Relaxed structures: Pm-3m SrTiO3(110) on P31c Si3N4(10-10)

2 cells of SrTiO3(110) on 1 of Si3N4(10-10), with [1-10] along [0001]; the film is strained by +1.7% and −0.8% in the plane and −0.2% along its normal. The learned potential PET-MAD placed the film on the substrate, for up to three pairs of terminations. DFT then relaxed up to 6 Å on each side of the interface, with the rest of the substrate held and the rest of the film rigid, and the same atoms of each slab alone.

The interface (48 N, 42 O, 36 Si, 14 Sr and 14 Ti atoms), relaxed in r2SCAN+rVV10:
154
Lattice="5.6136 0 0 0 7.7442 0 0 0 53.76" pbc="T T F"
N 0.843 6.242 7.192
N 1.518 1.291 7.376
N 2.784 3.973 7.773
Si 0.678 0.008 7.883
Si 1.839 5.329 8.075
Si 1.753 2.566 8.385
Si 4.159 3.574 9.043
N 0.137 2.799 9.28
N 5.445 0 9.426
N 3.015 2.407 9.582
N 1.544 5.553 9.749
N 4.273 5.07 9.947
Si 5.596 6.179 10.203
Si 5.58 1.431 10.471
Si 2.796 5.232 10.866
Si 2.785 2.238 11.232
N 1.443 1.181 11.444
N 4.348 1.651 11.732
N 2.494 3.848 11.836
N 0.181 6.541 11.89
N 2.994 6.516 11.985
Si 1.587 7.454 12.347
Si 4.447 6.429 12.932
Si 4.447 1.629 13.476
Si 2.806 4.094 13.504
N 4.337 4.9 13.749
N 3.025 2.452 14.033
N 1.644 0 14.054
N 4.45 0 14.054
N 0.218 2.452 14.075
N 1.53 4.9 14.359
Si 1.64 1.629 14.632
Si 5.612 4.094 14.603
Si 1.64 6.429 15.175
Si 4.447 7.431 15.753
N 0.218 6.5 16.167
N 3.025 6.536 16.188
N 5.298 3.872 16.289
N 1.53 1.687 16.365
N 4.337 1.158 16.67
Si 5.612 2.301 16.94
Si 5.612 5.221 17.324
Si 2.806 1.349 17.49
Si 2.806 6.173 17.874
N 1.53 5.03 18.144
N 4.337 5.559 18.449
N 2.491 0 18.525
N 3.025 2.628 18.648
N 0.218 2.664 18.626
Si 1.64 3.558 19.061
Si 4.447 2.557 19.639
Si 2.806 0.222 20.211
Si 4.447 5.501 20.182
N 4.337 1.028 20.455
N 3.025 6.324 20.739
N 1.644 3.872 20.76
N 4.45 3.872 20.76
N 0.218 6.324 20.781
N 1.53 1.028 21.065
Si 5.612 0.222 21.31
Si 1.64 5.501 21.338
Si 1.67 2.556 21.888
Si 4.447 3.545 22.467
N 0.246 2.643 22.87
N 3.05 2.618 22.916
N 5.289 0.008 23.001
N 1.501 5.593 23.057
N 4.309 5.04 23.376
Si 5.585 6.182 23.65
Si 0.057 1.357 24.011
Si 2.764 5.26 24.164
Si 2.834 2.275 24.65
N 1.545 1.111 24.873
N 2.406 3.896 25.127
N 4.456 1.744 25.156
N 0.157 6.486 25.368
N 2.935 6.495 25.386
Si 1.551 7.424 25.873
Si 4.359 6.37 26.337
Si 2.667 3.937 26.793
Si 4.37 1.603 26.876
N 2.917 2.333 27.083
N 4.115 4.888 27.273
N 4.333 7.694 27.432
O 1.424 7.616 27.519
O 1.451 4.433 27.794
O 5.393 2.175 28.147
Ti 5.319 4.247 28.648
Ti 5.534 0.099 28.897
Sr 2.657 6.157 29.11
Sr 2.436 2.169 29.301
O 5.52 6.051 29.27
O 4.095 3.941 30.098
O 4.139 0.424 30.308
O 1.306 0.348 30.393
O 1.275 4.002 30.527
Ti 2.654 4.119 31.738
O 2.816 6.062 31.66
Ti 2.752 0.27 31.771
Sr 5.453 2.201 31.768
Sr 5.53 6.043 31.771
O 2.788 2.188 31.898
O 1.379 0.208 33.136
O 4.183 0.22 33.114
O 4.282 4.148 33.053
O 1.466 4.183 33.208
Ti 5.566 0.255 34.504
Sr 2.759 2.191 34.504
O 5.566 2.191 34.504
Ti 5.566 4.127 34.504
Sr 2.759 6.063 34.504
O 5.566 6.063 34.504
O 1.356 0.255 35.881
O 4.162 0.255 35.881
O 1.356 4.127 35.881
O 4.162 4.127 35.881
Ti 2.759 0.255 37.258
O 2.759 2.191 37.258
Sr 5.566 2.191 37.258
Ti 2.759 4.127 37.258
O 2.759 6.063 37.258
Sr 5.566 6.063 37.258
O 1.356 0.255 38.636
O 4.162 0.255 38.636
O 1.356 4.127 38.636
O 4.162 4.127 38.636
Ti 5.566 0.255 40.013
Sr 2.759 2.191 40.013
O 5.566 2.191 40.013
Ti 5.566 4.127 40.013
Sr 2.759 6.063 40.013
O 5.566 6.063 40.013
O 1.356 0.255 41.39
O 4.162 0.255 41.39
O 1.356 4.127 41.39
O 4.162 4.127 41.39
Sr 5.612 2.19 42.74
Sr 5.612 6.062 42.74
Ti 2.835 0.255 42.776
O 2.735 2.192 42.77
Ti 2.835 4.127 42.776
O 2.735 6.064 42.77
O 1.196 0.254 44.017
O 1.196 4.126 44.017
O 3.995 0.257 44.248
O 3.995 4.129 44.248
Sr 2.88 2.193 45.499
Sr 2.88 6.065 45.499
Ti 0.271 0.256 45.57
Ti 0.271 4.128 45.57
O 5.41 2.193 45.698
O 5.41 6.065 45.698
O 1.68 0.255 46.588
O 1.68 4.127 46.588

The strained slab of Pm-3m SrTiO3(110) alone (42 O, 14 Sr and 14 Ti atoms), relaxed in r2SCAN+rVV10:
70
Lattice="5.6136 0 0 0 7.7442 0 0 0 32" pbc="T T F"
O 1.564 0.263 6.688
O 1.564 4.135 6.688
O 5.316 2.199 7.593
O 5.316 6.071 7.593
Ti 0.158 0.263 7.711
Sr 2.77 2.199 7.743
Ti 0.158 4.135 7.711
Sr 2.77 6.071 7.743
O 3.884 0.263 8.978
O 3.884 4.135 8.978
O 1.087 0.263 9.267
O 1.087 4.135 9.267
Ti 2.752 0.263 10.472
O 2.644 2.199 10.478
Sr 5.525 2.199 10.519
Ti 2.752 4.135 10.472
O 2.644 6.071 10.478
Sr 5.525 6.071 10.519
O 4.116 0.262 11.808
O 4.116 4.134 11.808
O 1.3 0.262 11.911
O 1.3 4.134 11.911
Ti 5.515 0.262 13.237
Sr 2.708 2.198 13.237
O 5.515 2.198 13.237
Ti 5.515 4.134 13.237
Sr 2.708 6.07 13.237
O 5.515 6.07 13.237
O 1.305 0.262 14.614
O 4.112 0.262 14.614
O 1.305 4.134 14.614
O 4.112 4.134 14.614
Ti 2.708 0.262 15.992
O 2.708 2.198 15.992
Sr 5.515 2.198 15.992
Ti 2.708 4.134 15.992
O 2.708 6.07 15.992
Sr 5.515 6.07 15.992
O 1.305 0.262 17.369
O 4.112 0.262 17.369
O 1.305 4.134 17.369
O 4.112 4.134 17.369
Ti 5.515 0.262 18.746
Sr 2.708 2.198 18.746
O 5.515 2.198 18.746
Ti 5.515 4.134 18.746
Sr 2.708 6.07 18.746
O 5.515 6.07 18.746
O 1.305 0.262 20.123
O 4.112 0.262 20.123
O 1.305 4.134 20.123
O 4.112 4.134 20.123
Ti 2.785 0.262 21.509
O 2.685 2.199 21.504
Sr 5.561 2.197 21.474
Ti 2.785 4.135 21.509
O 2.685 6.071 21.504
Sr 5.561 6.069 21.474
O 1.145 0.262 22.75
O 1.145 4.134 22.75
O 3.945 0.264 22.981
O 3.945 4.136 22.981
Sr 2.829 2.2 24.232
Sr 2.829 6.072 24.232
Ti 0.22 0.263 24.303
Ti 0.22 4.136 24.303
O 5.36 2.2 24.432
O 5.36 6.072 24.432
O 1.629 0.263 25.322
O 1.629 4.135 25.322

The interface (48 N, 42 O, 36 Si, 14 Sr and 14 Ti atoms), relaxed in r2SCAN+rVV10:
154
Lattice="5.6136 0 0 0 7.7442 0 0 0 53.76" pbc="T T F"
Si 5.57 0.753 7.444
N 1.598 1.053 7.586
N 2.188 3.832 7.721
N 4.275 1.631 7.917
N 0.08 6.882 7.936
Si 2.639 2.337 8.069
N 2.951 6.314 8.293
Si 1.681 7.311 8.547
Si 2.659 4.718 9.036
Si 4.455 6.425 9.056
Si 4.406 1.581 9.735
N 4.346 4.861 9.732
N 2.893 2.305 9.885
N 0.167 2.429 10.223
N 1.585 7.73 10.216
N 4.462 7.704 10.23
N 1.467 4.974 10.35
Si 1.6 1.611 10.748
Si 5.582 4.106 10.661
Si 1.617 6.413 11.3
Si 4.442 7.4 11.902
N 0.223 6.506 12.321
N 3.018 6.502 12.298
N 5.298 3.872 12.393
N 1.53 1.687 12.469
N 4.337 1.158 12.774
Si 5.612 2.301 13.044
Si 5.612 5.221 13.428
Si 2.806 1.349 13.594
Si 2.806 6.173 13.978
N 1.53 5.03 14.248
N 2.491 0 14.629
N 4.337 5.559 14.554
N 0.218 2.664 14.731
N 3.025 2.628 14.752
Si 1.64 3.558 15.165
Si 4.447 2.557 15.743
Si 2.806 0.222 16.315
Si 4.447 5.501 16.286
N 4.337 1.028 16.559
N 3.025 6.324 16.844
N 1.644 3.872 16.865
N 4.45 3.872 16.865
N 0.218 6.324 16.886
N 1.53 1.028 17.17
Si 5.612 0.222 17.414
Si 1.64 5.501 17.443
Si 1.64 2.557 17.986
Si 4.447 3.558 18.564
N 0.218 2.628 18.977
N 3.025 2.664 18.998
N 5.298 0 19.1
N 1.53 5.559 19.175
N 4.337 5.03 19.481
Si 5.612 6.173 19.751
Si 5.612 1.349 20.135
Si 2.806 5.221 20.301
Si 2.806 2.301 20.685
N 1.53 1.158 20.955
N 4.36 1.722 21.271
N 2.519 3.884 21.369
N 0.211 6.495 21.433
N 3.034 6.496 21.433
Si 1.634 7.403 21.828
Si 4.433 6.408 22.456
Si 4.406 1.637 23.003
Si 2.779 4.112 23.095
N 4.415 0.001 23.515
N 2.968 2.443 23.52
N 4.271 4.982 23.465
N 1.622 7.732 23.486
N 0.06 2.373 23.907
Si 1.602 1.6 24.048
N 1.524 4.871 24.002
Si 1.649 6.455 24.651
Si 5.506 4.672 24.752
Si 4.457 7.306 25.184
N 0.15 6.306 25.49
Si 5.479 2.258 25.714
N 2.885 6.847 25.743
N 1.493 1.589 25.786
N 4.406 1.006 26.175
N 5.197 3.811 26.214
Si 2.728 0.684 26.476
O 2.53 4.117 27.626
O 2.437 0.482 28.028
Sr 1.196 6.06 28.175
Ti 3.969 4.236 28.531
O 4.288 6.211 28.561
O 4.405 2.292 28.824
Sr 1.289 2.428 28.88
Ti 4.201 0.366 29.019
O 0.28 0.252 29.901
O 0.266 4.41 29.989
O 3.037 4.256 30.2
O 3.196 0.359 30.466
O 1.438 2.311 31.413
Ti 1.456 4.332 31.415
Sr 4.313 6.081 31.492
Ti 1.458 0.384 31.553
Sr 4.255 2.428 31.554
O 1.54 6.219 31.612
O 5.586 0.4 32.766
O 0.074 4.261 32.828
O 2.899 4.234 32.892
O 2.744 0.458 32.995
Ti 4.268 0.403 34.246
Sr 1.462 2.339 34.246
O 4.268 2.339 34.246
Ti 4.268 4.275 34.246
Sr 1.462 6.211 34.246
O 4.268 6.211 34.246
O 0.058 0.403 35.623
O 2.865 0.403 35.623
O 0.058 4.275 35.623
O 2.865 4.275 35.623
Ti 1.462 0.403 37
O 1.462 2.339 37
Sr 4.268 2.339 37
Ti 1.462 4.275 37
O 1.462 6.211 37
Sr 4.268 6.211 37
O 0.058 0.403 38.377
O 2.865 0.403 38.377
O 0.058 4.275 38.377
O 2.865 4.275 38.377
Ti 4.268 0.403 39.755
Sr 1.462 2.339 39.755
O 4.268 2.339 39.755
Ti 4.268 4.275 39.755
Sr 1.462 6.211 39.755
O 4.268 6.211 39.755
O 0.058 0.403 41.132
O 2.865 0.403 41.132
O 0.058 4.275 41.132
O 2.865 4.275 41.132
Ti 1.385 0.403 42.518
O 1.485 2.34 42.512
Sr 4.223 2.338 42.482
Ti 1.385 4.275 42.518
O 1.485 6.212 42.512
Sr 4.223 6.21 42.482
O 3.025 0.402 43.759
O 3.025 4.274 43.759
O 0.226 0.405 43.99
O 0.226 4.277 43.99
Sr 1.341 2.341 45.241
Sr 1.341 6.213 45.241
Ti 3.95 0.404 45.312
Ti 3.95 4.276 45.312
O 4.424 2.341 45.44
O 4.424 6.213 45.44
O 2.541 0.403 46.33
O 2.541 4.275 46.33
